Relaxed structures: P21/m Pt6Si5(001) on Fm-3m NaCl(110)

5 cells of Pt6Si5(001) on 5 of NaCl(110), with [120] along [1-11]; the film is strained by +4.4% and −3.9% in the plane and +0.0% along its normal. The learned potential PET-MAD placed the film on the substrate, for up to three pairs of terminations. DFT then relaxed up to 6 Å on each side of the interface, with the rest of the substrate held and the rest of the film rigid, and the same atoms of each slab alone.

The interface (50 Cl, 50 Na, 60 Pt and 50 Si atoms), relaxed in r2SCAN+rVV10:
210
Lattice="-7.8509 5.5514 0 -3.9255 -11.1029 0 0 0 48" pbc="T T F"
Cl -9.809 -5.552 7.11
Cl -5.883 -5.552 7.11
Cl -9.809 0 7.11
Cl -5.883 0 7.11
Cl -1.958 0 7.11
Na -5.893 -8.324 7.31
Na -9.818 -2.773 7.31
Na -5.893 -2.773 7.31
Na -1.967 -2.773 7.31
Na -5.893 2.779 7.31
Na -11.77 -5.549 9.028
Na -7.845 -5.549 9.028
Na -3.919 -5.549 9.028
Na -7.845 0.002 9.028
Na -3.919 0.002 9.028
Cl -3.927 -8.327 9.123
Cl -7.852 -2.775 9.123
Cl -3.927 -2.775 9.123
Cl -7.852 2.776 9.123
Cl -3.927 2.776 9.123
Cl -9.813 -5.551 11.049
Cl -5.887 -5.551 11.049
Cl -9.813 0 11.049
Cl -5.887 0 11.049
Cl -1.962 0 11.049
Na -5.891 -8.326 11.097
Na -9.817 -2.775 11.097
Na -5.891 -2.775 11.097
Na -1.966 -2.775 11.097
Na -5.891 2.776 11.097
Cl -3.925 -8.327 13.031
Na -7.851 -5.551 13.031
Na -3.925 -5.551 13.031
Cl -7.851 -2.776 13.031
Cl -3.926 -2.776 13.031
Na -7.851 0 13.031
Na -3.925 0 13.031
Na 0 0 13.031
Cl -7.851 2.776 13.031
Cl -3.926 2.776 13.031
Na -5.888 -8.327 14.994
Cl -9.814 -5.551 14.994
Cl -5.888 -5.551 14.994
Cl -1.963 -5.551 14.994
Na -9.814 -2.776 14.994
Na -5.888 -2.776 14.994
Na -1.963 -2.776 14.994
Cl -5.888 0 14.994
Cl -1.963 0 14.994
Na -5.888 2.776 14.994
Cl -3.925 -8.327 16.956
Na -7.851 -5.551 16.956
Na -3.925 -5.551 16.956
Cl -7.851 -2.776 16.956
Cl -3.926 -2.776 16.956
Na -7.851 0 16.956
Na -3.925 0 16.956
Na 0 0 16.956
Cl -7.851 2.776 16.956
Cl -3.926 2.776 16.956
Na -5.888 -8.327 18.919
Cl -9.814 -5.551 18.919
Cl -5.888 -5.551 18.919
Cl -1.963 -5.551 18.919
Na -9.814 -2.776 18.919
Na -5.888 -2.776 18.919
Na -1.963 -2.776 18.919
Cl -5.888 0 18.919
Cl -1.963 0 18.919
Na -5.888 2.776 18.919
Cl -3.909 -2.769 20.84
Cl -3.91 -8.317 20.872
Na -11.753 -5.531 20.886
Na -7.871 -5.542 20.872
Na -3.922 -5.549 20.865
Cl -7.857 -2.762 20.922
Na -7.845 0.009 20.864
Na -3.926 0.013 20.869
Cl -7.828 2.789 20.896
Cl -3.951 2.791 20.882
Na -5.917 -8.312 22.823
Cl -5.915 -5.529 22.779
Na -5.83 -2.753 22.82
Na -1.914 -2.743 22.835
Cl -9.795 -0.011 22.834
Cl -5.898 0.043 22.837
Cl -1.947 0.027 22.79
Cl -9.777 -5.502 22.912
Na -9.814 -2.766 22.937
Na -5.906 2.826 22.941
Cl -3.855 -2.778 24.618
Cl -4.018 -8.293 24.716
Na -3.993 -5.52 24.655
Na -3.88 -0.022 24.693
Na -7.87 0.061 24.696
Na -3.957 -10.98 24.762
Cl -7.838 -8.332 24.782
Na -7.753 -5.608 24.801
Cl -7.91 2.935 24.897
Cl -7.543 -2.736 24.989
Pt -6.722 -2.653 27.41
Pt -0.54 -1.483 27.41
Pt -5.119 -9.437 27.465
Pt -6.103 -5.956 27.459
Pt -7.588 0.595 27.528
Pt -8.002 -8.083 27.578
Si -9.957 -6.735 27.599
Si -3.785 -5.623 27.619
Si -4.382 -2.291 27.6
Si -5.275 0.999 27.588
Pt -8.746 -4.758 27.681
Pt -2.465 -3.691 27.694
Si -10.658 -3.37 27.679
Pt -9.607 -1.279 27.684
Pt -3.254 -0.242 27.668
Si -5.95 -7.787 28.928
Si -6.784 -4.436 29.034
Si -7.568 -1.151 29.03
Si -1.281 -0.038 29.047
Si -8.306 2.242 28.987
Si -2.57 -7.092 29.849
Si -9.63 -4.881 29.849
Si -3.349 -3.792 29.844
Si -4.198 -0.415 29.807
Si -4.814 2.884 29.802
Pt -3.931 -9.09 29.94
Pt -4.723 -5.795 29.943
Pt -5.527 -2.452 29.885
Pt -7.039 4.186 29.888
Pt -6.284 0.951 29.96
Pt -6.09 -7.787 31.392
Pt -6.855 -4.44 31.428
Pt -7.633 -1.123 31.424
Pt -1.338 -0.032 31.429
Pt -8.444 2.242 31.411
Pt -8.809 -6.532 31.507
Pt -2.519 -5.413 31.527
Pt -9.594 -3.197 31.523
Pt -3.365 -2.071 31.499
Pt -4.074 1.227 31.524
Si -4.189 -9.129 32.357
Si -4.974 -5.798 32.357
Si -5.759 -2.467 32.357
Si -6.545 0.864 32.357
Si -7.33 4.194 32.357
Si -7.72 -7.984 33.196
Si -8.505 -4.654 33.196
Si -2.225 -3.543 33.196
Si -9.29 -1.323 33.196
Si -3.01 -0.212 33.196
Pt -5.382 -7.651 34.161
Pt -9.56 -6.602 34.225
Pt -3.28 -5.492 34.225
Pt -6.167 -4.32 34.161
Pt -10.345 -3.271 34.225
Pt -4.065 -2.161 34.225
Pt -6.952 -0.989 34.161
Pt -0.672 0.121 34.161
Pt -4.85 1.17 34.225
Pt -7.737 2.342 34.161
Si -7.224 -6.264 35.195
Si -8.009 -2.933 35.195
Si -1.728 -1.823 35.195
Si -8.794 0.398 35.195
Si -2.513 1.508 35.195
Si -3.692 -7.341 36.032
Si -10.758 -5.12 36.032
Si -4.477 -4.01 36.032
Si -5.262 -0.679 36.032
Si -6.047 2.652 36.032
Pt -6.121 -7.729 36.875
Pt -6.906 -4.398 36.875
Pt -7.691 -1.067 36.875
Pt -1.411 0.043 36.875
Pt -8.476 2.264 36.875
Pt -8.869 -6.469 36.961
Pt -2.588 -5.358 36.961
Pt -9.654 -3.138 36.961
Pt -3.374 -2.028 36.961
Pt -4.159 1.303 36.961
Pt -3.951 -7.354 38.459
Pt -11.016 -5.134 38.459
Pt -4.736 -4.024 38.459
Pt -5.521 -0.693 38.459
Pt -6.306 2.638 38.459
Si -5.314 -9.368 38.59
Si -6.099 -6.037 38.59
Si -6.885 -2.707 38.59
Si -0.604 -1.596 38.59
Si -7.67 0.624 38.59
Si -8.957 -6.468 39.392
Si -2.677 -5.357 39.392
Si -9.743 -3.137 39.392
Si -3.462 -2.027 39.392
Si -4.247 1.304 39.392
Si -4.157 -10.846 40.809
Si -4.943 -7.515 40.809
Pt -6.933 -6.209 40.754
Si -5.728 -4.184 40.809
Pt -7.718 -2.878 40.754
Pt -1.438 -1.768 40.754
Si -6.513 -0.853 40.809
Pt -8.503 0.453 40.754
Pt -2.223 1.563 40.754
Si -7.298 2.478 40.809
Pt -2.619 -7.124 40.95
Pt -9.685 -4.903 40.95
Pt -3.404 -3.793 40.95
Pt -4.189 -0.462 40.95
Pt -4.974 2.869 40.95

The strained slab of P21/m Pt6Si5(001) alone (60 Pt and 50 Si atoms), relaxed in r2SCAN+rVV10:
110
Lattice="-7.8509 5.5514 0 -3.9255 -11.1029 0 0 0 26.88" pbc="T T F"
Pt -5.25 -9.309 6.726
Pt -6.037 -5.989 6.726
Pt -6.817 -2.648 6.727
Pt -0.546 -1.528 6.724
Pt -7.603 0.675 6.728
Si -9.979 -6.706 6.829
Si -3.699 -5.597 6.829
Si -10.76 -3.377 6.833
Si -4.476 -2.269 6.834
Si -5.262 1.063 6.831
Pt -7.999 -8.02 6.893
Pt -8.781 -4.692 6.896
Pt -2.497 -3.583 6.891
Pt -9.568 -1.359 6.892
Pt -3.282 -0.253 6.894
Si -6.761 -4.417 8.25
Si -8.328 2.251 8.245
Si -5.98 -7.748 8.256
Si -7.55 -1.088 8.256
Si -1.27 0.03 8.256
Si -2.581 -7.074 9.054
Si -9.63 -4.854 9.064
Si -3.335 -3.744 9.065
Si -4.144 -0.415 9.057
Si -4.932 2.917 9.055
Pt -3.919 -9.078 9.188
Pt -4.709 -5.732 9.188
Pt -5.482 -2.424 9.186
Pt -6.274 0.914 9.189
Pt -7.061 4.248 9.188
Pt -6.061 -7.753 10.664
Pt -6.853 -4.421 10.664
Pt -7.63 -1.095 10.664
Pt -1.352 0.02 10.664
Pt -8.423 2.238 10.66
Pt -8.794 -6.508 10.764
Pt -2.514 -5.399 10.764
Pt -9.583 -3.165 10.764
Pt -3.3 -2.055 10.765
Pt -4.085 1.27 10.764
Si -4.178 -9.105 11.606
Si -4.963 -5.774 11.606
Si -5.748 -2.443 11.606
Si -6.533 0.887 11.606
Si -7.318 4.218 11.606
Si -7.709 -7.961 12.445
Si -8.494 -4.63 12.445
Si -2.213 -3.519 12.445
Si -9.279 -1.299 12.445
Si -2.998 -0.188 12.445
Pt -5.371 -7.627 13.41
Pt -6.156 -4.296 13.41
Pt -6.941 -0.965 13.41
Pt -0.66 0.145 13.41
Pt -7.726 2.366 13.41
Pt -9.549 -6.578 13.474
Pt -3.268 -5.468 13.474
Pt -10.334 -3.247 13.474
Pt -4.053 -2.137 13.474
Pt -4.838 1.194 13.474
Si -7.213 -6.24 14.444
Si -7.998 -2.909 14.444
Si -1.717 -1.799 14.444
Si -8.783 0.421 14.444
Si -2.502 1.532 14.444
Si -3.68 -7.317 15.281
Si -10.746 -5.097 15.281
Si -4.466 -3.986 15.281
Si -5.251 -0.655 15.281
Si -6.036 2.675 15.281
Pt -6.11 -7.705 16.123
Pt -6.895 -4.374 16.123
Pt -7.68 -1.044 16.123
Pt -1.399 0.067 16.123
Pt -8.465 2.287 16.123
Pt -8.858 -6.445 16.21
Pt -2.577 -5.335 16.21
Pt -9.643 -3.114 16.21
Pt -3.362 -2.004 16.21
Pt -4.147 1.327 16.21
Pt -3.939 -7.331 17.708
Pt -11.005 -5.11 17.708
Pt -4.724 -4 17.708
Pt -5.509 -0.669 17.708
Pt -6.294 2.662 17.708
Si -5.303 -9.345 17.839
Si -6.088 -6.014 17.839
Si -6.873 -2.683 17.839
Si -0.593 -1.573 17.839
Si -7.658 0.648 17.839
Si -8.946 -6.444 18.641
Si -2.665 -5.334 18.641
Si -9.731 -3.113 18.641
Si -3.45 -2.003 18.641
Si -4.236 1.328 18.641
Pt -6.137 -9.516 20.003
Pt -6.922 -6.185 20.003
Pt -7.707 -2.854 20.003
Pt -1.426 -1.744 20.003
Pt -8.492 0.476 20.003
Si -4.146 -10.822 20.058
Si -4.931 -7.491 20.058
Si -5.716 -4.16 20.058
Si -6.501 -0.829 20.058
Si -7.287 2.502 20.058
Pt -2.608 -7.1 20.198
Pt -9.674 -4.879 20.198
Pt -3.393 -3.769 20.198
Pt -4.178 -0.438 20.198
Pt -4.963 2.893 20.198

The interface (50 Cl, 50 Na, 60 Pt and 50 Si atoms), relaxed in r2SCAN+rVV10:
210
Lattice="-7.8509 5.5514 0 -3.9255 -11.1029 0 0 0 48" pbc="T T F"
Cl -9.809 -5.552 6.925
Cl -5.883 -5.552 6.925
Cl -9.809 0 6.925
Cl -5.883 0 6.925
Cl -1.958 0 6.925
Na -5.893 -8.324 7.125
Na -9.818 -2.773 7.125
Na -5.893 -2.773 7.125
Na -1.967 -2.773 7.125
Na -5.893 2.779 7.125
Na -11.77 -5.549 8.844
Na -7.845 -5.549 8.844
Na -3.919 -5.549 8.844
Na -7.845 0.002 8.844
Na -3.919 0.002 8.844
Cl -3.927 -8.327 8.938
Cl -7.852 -2.775 8.938
Cl -3.927 -2.775 8.938
Cl -7.852 2.776 8.938
Cl -3.927 2.776 8.938
Na -5.891 -8.326 10.912
Cl -9.813 -5.551 10.864
Cl -5.887 -5.551 10.864
Na -9.817 -2.775 10.912
Na -5.891 -2.775 10.912
Na -1.966 -2.775 10.912
Cl -9.813 0 10.864
Cl -5.887 0 10.864
Cl -1.962 0 10.864
Na -5.891 2.776 10.912
Cl -3.925 -8.327 12.847
Na -7.851 -5.551 12.847
Na -3.925 -5.551 12.847
Cl -7.851 -2.776 12.847
Cl -3.926 -2.776 12.847
Na -7.851 0 12.847
Na -3.925 0 12.847
Na 0 0 12.847
Cl -7.851 2.776 12.847
Cl -3.926 2.776 12.847
Na -5.888 -8.327 14.809
Cl -9.814 -5.551 14.809
Cl -5.888 -5.551 14.809
Cl -1.963 -5.551 14.809
Na -9.814 -2.776 14.809
Na -5.888 -2.776 14.809
Na -1.963 -2.776 14.809
Cl -5.888 0 14.809
Cl -1.963 0 14.809
Na -5.888 2.776 14.809
Cl -3.925 -8.327 16.772
Na -7.851 -5.551 16.772
Na -3.925 -5.551 16.772
Cl -7.851 -2.776 16.772
Cl -3.926 -2.776 16.772
Na -7.851 0 16.772
Na -3.925 0 16.772
Na 0 0 16.772
Cl -7.851 2.776 16.772
Cl -3.926 2.776 16.772
Na -5.888 -8.327 18.735
Cl -9.814 -5.551 18.735
Cl -5.888 -5.551 18.735
Cl -1.963 -5.551 18.735
Na -9.814 -2.776 18.735
Na -5.888 -2.776 18.735
Na -1.963 -2.776 18.735
Cl -5.888 0 18.735
Cl -1.963 0 18.735
Na -5.888 2.776 18.735
Cl -7.832 -8.337 20.699
Cl -3.951 -8.338 20.667
Na -7.832 -5.553 20.683
Na -3.958 -5.552 20.697
Cl -7.864 -2.778 20.705
Cl -3.951 -2.772 20.683
Na -7.857 -0.005 20.683
Na -3.925 -0.009 20.712
Na -0.018 -0.015 20.684
Cl -7.851 2.766 20.737
Cl -9.804 -5.592 22.608
Cl -2.007 -5.507 22.611
Na -9.902 -2.75 22.62
Na -5.876 -8.348 22.735
Cl -5.903 -5.57 22.688
Na -5.924 -2.803 22.707
Na -2.053 -2.763 22.691
Cl -5.913 -0.023 22.675
Cl -1.958 -0.027 22.682
Na -5.806 2.723 22.655
Na -7.9 -5.639 24.506
Na -11.693 -5.393 24.5
Na -7.958 0.02 24.452
Cl -3.903 -8.246 24.56
Cl -8.033 -2.765 24.553
Cl -4.008 -2.82 24.587
Cl -7.787 2.882 24.596
Na -3.871 -5.514 24.707
Na -3.94 -0.156 24.675
Cl -3.915 2.537 24.655
Si -8.241 2.714 26.921
Pt -8.365 -2.616 27.137
Si -1.115 0.453 27.249
Pt -3.009 1.815 27.169
Si -5.938 -7.194 27.266
Pt -7.909 -5.952 27.347
Si -6.55 -4.127 27.31
Pt -2.293 -1.504 27.277
Si -7.419 -0.488 27.315
Pt -9.377 0.749 27.273
Pt -10.551 -4.952 27.538
Pt -3.677 -6.648 27.619
Pt -4.27 -3.738 27.653
Pt -5.133 -0.088 27.68
Pt -6.052 3.112 27.765
Si -10.355 -2.909 28.669
Pt -4.785 -8.887 29.114
Si -4.122 -1.784 29.114
Pt -6.424 -2.232 29.172
Pt -5.715 -5.533 29.333
Pt -7.304 1.064 29.301
Pt -8.106 4.494 29.289
Si -9.643 -6.27 29.432
Si -4.998 1.535 29.413
Pt -7.654 -7.643 29.532
Si -3.33 -5.185 29.467
Pt -8.499 -4.228 29.532
Pt -2.196 -3.157 29.541
Pt -9.221 -1.024 29.511
Pt -2.982 0.252 29.538
Si -5.687 -7.406 30.881
Si -6.579 -3.992 30.924
Si -7.293 -0.735 30.91
Si -1.024 0.484 30.898
Si -8.137 2.647 30.916
Si -8.45 -7.773 31.727
Pt -4.454 -5.355 31.73
Si -9.429 -4.426 31.657
Si -3.042 -3.331 31.707
Pt -5.273 -2.033 31.717
Si -10.117 -1.155 31.67
Si -3.852 -0.013 31.685
Pt -6.055 1.358 31.725
Pt -6.802 4.583 31.714
Pt -3.755 -8.672 31.774
Pt -5.838 -7.355 33.302
Pt -6.623 -4.024 33.302
Pt -7.408 -0.693 33.302
Pt -1.127 0.417 33.302
Pt -8.193 2.638 33.302
Pt -8.635 -6.099 33.392
Pt -2.354 -4.989 33.392
Pt -9.42 -2.768 33.392
Pt -3.14 -1.658 33.392
Pt -3.925 1.673 33.392
Si -3.951 -8.698 34.216
Si -4.737 -5.367 34.216
Si -5.522 -2.036 34.216
Si -6.307 1.295 34.216
Si -7.092 4.626 34.216
Si -7.483 -7.553 35.055
Si -8.268 -4.222 35.055
Si -1.987 -3.112 35.055
Si -9.053 -0.891 35.055
Si -2.772 0.219 35.055
Pt -4.359 -10.55 36.02
Pt -5.144 -7.219 36.02
Pt -5.929 -3.888 36.02
Pt -6.715 -0.558 36.02
Pt -7.5 2.773 36.02
Pt -9.323 -6.171 36.084
Pt -3.042 -5.06 36.084
Pt -10.108 -2.84 36.084
Pt -3.827 -1.73 36.084
Pt -4.612 1.601 36.084
Si -6.162 -9.166 37.081
Si -6.947 -5.835 37.081
Si -7.732 -2.504 37.081
Si -1.451 -1.394 37.081
Si -8.517 0.827 37.081
Si -3.464 -6.945 37.948
Si -10.53 -4.725 37.948
Si -4.249 -3.615 37.948
Si -5.034 -0.284 37.948
Si -5.819 3.047 37.948
Pt -8.63 -6.07 38.724
Pt -2.35 -4.959 38.724
Pt -9.416 -2.739 38.724
Pt -3.135 -1.629 38.724
Pt -3.92 1.702 38.724
Pt -5.762 -7.288 38.787
Pt -6.547 -3.957 38.787
Pt -7.333 -0.626 38.787
Pt -1.052 0.484 38.787
Pt -8.118 2.704 38.787
Si -5.253 -8.939 40.545
Pt -3.569 -6.993 40.508
Si -6.038 -5.608 40.545
Pt -10.635 -4.773 40.508
Pt -4.354 -3.662 40.508
Si -6.823 -2.277 40.545
Si -0.543 -1.167 40.545
Pt -5.139 -0.331 40.508
Si -7.609 1.053 40.545
Pt -5.925 2.999 40.508
Si -8.612 -6.07 41.102
Si -2.331 -4.96 41.102
Si -9.397 -2.739 41.102
Si -3.116 -1.629 41.102
Si -3.901 1.702 41.102

The strained slab of P21/m Pt6Si5(001) alone (60 Pt and 50 Si atoms), relaxed in r2SCAN+rVV10:
110
Lattice="-7.8509 5.5514 0 -3.9255 -11.1029 0 0 0 28" pbc="T T F"
Si -5.934 -7.229 7.009
Si -6.673 -3.963 7.015
Si -7.482 -0.562 7.01
Si -1.168 0.495 7.008
Si -8.275 2.745 7.018
Pt -7.869 -5.923 7.138
Pt -8.571 -2.593 7.125
Pt -2.352 -1.475 7.133
Pt -9.41 0.746 7.131
Pt -3.075 1.835 7.134
Pt -3.658 -6.775 7.523
Pt -10.632 -4.781 7.49
Pt -4.374 -3.66 7.527
Pt -5.196 -0.142 7.522
Pt -5.988 3.1 7.574
Si -10.443 -2.924 8.947
Pt -4.892 -8.899 9.041
Pt -6.481 -2.232 9.05
Si -4.173 -1.808 9.024
Pt -5.776 -5.561 9.095
Pt -7.334 1.098 9.082
Pt -8.106 4.426 9.084
Si -9.691 -6.28 9.222
Si -5.003 1.503 9.224
Si -3.43 -5.166 9.266
Pt -7.706 -7.626 9.378
Pt -8.5 -4.276 9.387
Pt -2.227 -3.174 9.382
Pt -9.288 -0.944 9.381
Pt -3.003 0.185 9.395
Si -5.756 -7.388 10.738
Si -7.334 -0.718 10.741
Si -1.051 0.431 10.747
Si -6.571 -4.007 10.756
Si -8.156 2.629 10.76
Si -9.391 -4.436 11.532
Si -3.1 -3.329 11.539
Si -10.14 -1.13 11.541
Si -3.864 -0.014 11.544
Pt -6.098 1.319 11.548
Pt -6.873 4.629 11.548
Pt -3.757 -8.674 11.581
Si -8.544 -7.778 11.553
Pt -4.529 -5.356 11.552
Pt -5.32 -2.015 11.569
Pt -5.885 -7.352 13.142
Pt -6.67 -4.021 13.142
Pt -7.455 -0.69 13.142
Pt -1.174 0.42 13.142
Pt -8.24 2.641 13.142
Pt -8.682 -6.096 13.231
Pt -2.401 -4.986 13.231
Pt -9.467 -2.766 13.231
Pt -3.186 -1.655 13.231
Pt -3.971 1.675 13.231
Si -3.998 -8.695 14.056
Si -4.783 -5.364 14.056
Si -5.569 -2.033 14.056
Si -6.354 1.298 14.056
Si -7.139 4.628 14.056
Si -7.529 -7.551 14.895
Si -8.315 -4.22 14.895
Si -2.034 -3.109 14.895
Si -9.1 -0.889 14.895
Si -2.819 0.222 14.895
Pt -4.406 -10.547 15.86
Pt -5.191 -7.217 15.86
Pt -9.37 -6.168 15.924
Pt -3.089 -5.058 15.924
Pt -5.976 -3.886 15.86
Pt -10.155 -2.837 15.924
Pt -3.874 -1.727 15.924
Pt -6.761 -0.555 15.86
Pt -4.659 1.604 15.924
Pt -7.546 2.776 15.86
Si -6.208 -9.163 16.92
Si -6.994 -5.832 16.92
Si -7.779 -2.501 16.92
Si -1.498 -1.391 16.92
Si -8.564 0.83 16.92
Si -3.511 -6.943 17.788
Si -10.576 -4.722 17.788
Si -4.296 -3.612 17.788
Si -5.081 -0.281 17.788
Si -5.866 3.05 17.788
Pt -5.809 -7.285 18.627
Pt -8.677 -6.067 18.563
Pt -2.397 -4.957 18.563
Pt -6.594 -3.955 18.627
Pt -9.462 -2.736 18.563
Pt -3.182 -1.626 18.563
Pt -7.379 -0.624 18.627
Pt -1.099 0.486 18.627
Pt -3.967 1.705 18.563
Pt -8.164 2.707 18.627
Pt -3.616 -6.99 20.348
Pt -10.682 -4.77 20.348
Pt -4.401 -3.66 20.348
Pt -5.186 -0.329 20.348
Pt -5.971 3.002 20.348
Si -5.3 -8.937 20.385
Si -6.085 -5.606 20.385
Si -6.87 -2.275 20.385
Si -0.59 -1.164 20.385
Si -7.655 1.056 20.385
Si -8.658 -6.067 20.942
Si -2.378 -4.957 20.942
Si -9.444 -2.737 20.942
Si -3.163 -1.626 20.942
Si -3.948 1.705 20.942

The interface (50 Cl, 50 Na, 60 Pt and 50 Si atoms), relaxed in r2SCAN+rVV10:
210
Lattice="-7.8509 5.5514 0 -3.9255 -11.1029 0 0 0 48" pbc="T T F"
Cl -9.809 -5.552 6.984
Cl -5.883 -5.552 6.984
Cl -9.809 0 6.984
Cl -5.883 0 6.984
Cl -1.958 0 6.984
Na -5.893 -8.324 7.184
Na -9.818 -2.773 7.184
Na -5.893 -2.773 7.184
Na -1.967 -2.773 7.184
Na -5.893 2.779 7.184
Na -11.77 -5.549 8.903
Na -7.845 -5.549 8.903
Na -3.919 -5.549 8.903
Na -7.845 0.002 8.903
Na -3.919 0.002 8.903
Cl -3.927 -8.327 8.997
Cl -7.852 -2.775 8.997
Cl -3.927 -2.775 8.997
Cl -7.852 2.776 8.997
Cl -3.927 2.776 8.997
Cl -9.813 -5.551 10.923
Cl -5.887 -5.551 10.923
Cl -9.813 0 10.923
Cl -5.887 0 10.923
Cl -1.962 0 10.923
Na -5.891 -8.326 10.971
Na -9.817 -2.775 10.971
Na -5.891 -2.775 10.971
Na -1.966 -2.775 10.971
Na -5.891 2.776 10.971
Cl -3.925 -8.327 12.905
Na -7.851 -5.551 12.905
Na -3.925 -5.551 12.905
Cl -7.851 -2.776 12.905
Cl -3.926 -2.776 12.905
Na -7.851 0 12.905
Na -3.925 0 12.905
Na 0 0 12.905
Cl -7.851 2.776 12.905
Cl -3.926 2.776 12.905
Na -5.888 -8.327 14.868
Cl -9.814 -5.551 14.868
Cl -5.888 -5.551 14.868
Cl -1.963 -5.551 14.868
Na -9.814 -2.776 14.868
Na -5.888 -2.776 14.868
Na -1.963 -2.776 14.868
Cl -5.888 0 14.868
Cl -1.963 0 14.868
Na -5.888 2.776 14.868
Cl -3.925 -8.327 16.831
Na -7.851 -5.551 16.831
Na -3.925 -5.551 16.831
Cl -7.851 -2.776 16.831
Cl -3.926 -2.776 16.831
Na -7.851 0 16.831
Na -3.925 0 16.831
Na 0 0 16.831
Cl -7.851 2.776 16.831
Cl -3.926 2.776 16.831
Na -5.888 -8.327 18.794
Cl -9.814 -5.551 18.794
Cl -5.888 -5.551 18.794
Cl -1.963 -5.551 18.794
Na -9.814 -2.776 18.794
Na -5.888 -2.776 18.794
Na -1.963 -2.776 18.794
Cl -5.888 0 18.794
Cl -1.963 0 18.794
Na -5.888 2.776 18.794
Cl -3.937 -8.32 20.686
Cl -7.839 2.767 20.732
Cl -3.921 2.763 20.702
Na -7.823 -5.576 20.778
Na -3.958 -5.568 20.788
Cl -7.831 -2.772 20.802
Cl -3.929 -2.794 20.759
Na -7.845 0.013 20.752
Na -3.94 0.001 20.783
Na -7.85 5.55 20.779
Na -9.851 -2.816 22.615
Na -5.906 -8.326 22.706
Cl -9.73 -5.537 22.724
Na -5.843 -2.799 22.713
Na -1.959 -2.752 22.674
Cl -9.803 -0.021 22.749
Cl -2.007 -0.03 22.722
Na -5.82 2.763 22.695
Cl -5.965 -0.094 22.81
Cl -5.916 -5.483 22.85
Cl -3.871 -8.372 24.39
Cl -3.899 2.713 24.508
Cl -7.834 2.843 24.469
Na -11.745 -5.519 24.553
Na -3.849 -5.637 24.733
Cl -3.92 -2.735 24.671
Na -7.962 0.122 24.681
Na -3.979 0.114 24.818
Na -7.957 -5.812 24.94
Cl -7.896 -3.084 25.747
Si -3.8 -2.497 27.1
Si -7.244 3.402 27.101
Si -5.135 -6.424 27.312
Si -6.657 0.442 27.285
Si -3.731 -9.792 27.355
Pt -9.759 -5.855 27.521
Si -9.009 -3.515 27.63
Si -2.298 0.916 27.712
Pt -4.488 -0.369 27.763
Pt -3.029 -7.54 27.916
Pt -3.604 -4.707 27.869
Si -1.563 -2.261 27.947
Si -9.072 -0.09 27.963
Pt -5.367 2.4 28.029
Si -7.442 -6.839 28.059
Pt -7.912 -4.878 29.422
Pt -8.51 -1.959 29.43
Pt -6.904 -8.695 29.459
Pt -5.497 -3.022 29.516
Pt -1.519 -3.951 29.642
Pt -2.29 -0.582 29.601
Pt -4.161 -9.621 29.71
Pt -5.051 -6.348 29.718
Pt -6.554 0.289 29.667
Pt -7.338 3.772 29.69
Si -4.607 -1.012 30.319
Si -3.065 -7.642 30.444
Si -10.129 -5.37 30.375
Si -3.817 -4.376 30.41
Si -5.491 2.333 30.46
Si -7.303 -3.203 31.136
Si -6.835 -6.505 31.18
Si -1.17 -2.074 31.307
Si -8.252 0.054 31.26
Si -1.954 1.237 31.362
Pt -3.52 -9.451 32.339
Pt -4.297 -6.147 32.334
Pt -8.496 -5.058 32.26
Pt -2.192 -4.043 32.325
Pt -5.102 -2.795 32.282
Pt -9.203 -1.893 32.258
Pt -2.997 -0.726 32.312
Pt -5.881 0.517 32.316
Pt -3.804 2.647 32.251
Pt -6.654 3.874 32.332
Si -5.392 -8.093 33.301
Si -6.177 -4.762 33.301
Si -6.962 -1.431 33.301
Si -0.681 -0.321 33.301
Si -7.747 1.9 33.301
Si -8.926 -6.949 34.138
Si -2.645 -5.839 34.138
Si -9.711 -3.619 34.138
Si -3.43 -2.508 34.138
Si -4.215 0.823 34.138
Pt -4.233 -9.546 34.962
Pt -5.019 -6.215 34.962
Pt -5.804 -2.884 34.962
Pt -6.589 0.447 34.962
Pt -7.374 3.778 34.962
Pt -7.037 -8.29 35.052
Pt -7.822 -4.959 35.052
Pt -1.541 -3.849 35.052
Pt -8.607 -1.629 35.052
Pt -2.326 -0.518 35.052
Si -4.379 -7.869 36.636
Pt -9.201 -6.964 36.631
Pt -2.92 -5.853 36.631
Si -11.445 -5.649 36.636
Si -5.164 -4.538 36.636
Pt -9.986 -3.633 36.631
Pt -3.705 -2.522 36.631
Si -5.949 -1.208 36.636
Pt -4.49 0.808 36.631
Si -6.734 2.123 36.636
Si -7.181 -8.282 37.438
Si -7.966 -4.951 37.438
Si -1.686 -3.84 37.438
Si -8.752 -1.62 37.438
Si -2.471 -0.51 37.438
Pt -5.242 -8.048 38.8
Pt -6.027 -4.717 38.8
Pt -6.812 -1.386 38.8
Pt -0.531 -0.276 38.8
Pt -7.597 1.945 38.8
Pt -8.012 -6.744 39.125
Si -4.048 -6.049 39.078
Si -11.114 -3.829 39.078
Pt -8.797 -3.413 39.125
Si -4.833 -2.718 39.078
Pt -2.516 -2.302 39.125
Pt -9.582 -0.082 39.125
Si -5.618 0.613 39.078
Pt -3.301 1.028 39.125
Si -6.403 3.943 39.078
Pt -3.064 -7.632 40.688
Pt -10.129 -5.411 40.688
Pt -3.849 -4.301 40.688
Pt -4.634 -0.97 40.688
Pt -5.419 2.361 40.688
Pt -5.075 -9.72 41.093
Si -7.022 -8.395 41.102
Pt -5.86 -6.389 41.093
Si -7.807 -5.064 41.102
Si -1.526 -3.954 41.102
Pt -6.645 -3.058 41.093
Si -8.592 -1.734 41.102
Si -2.311 -0.623 41.102
Pt -7.43 0.273 41.093
Pt -8.215 3.604 41.093
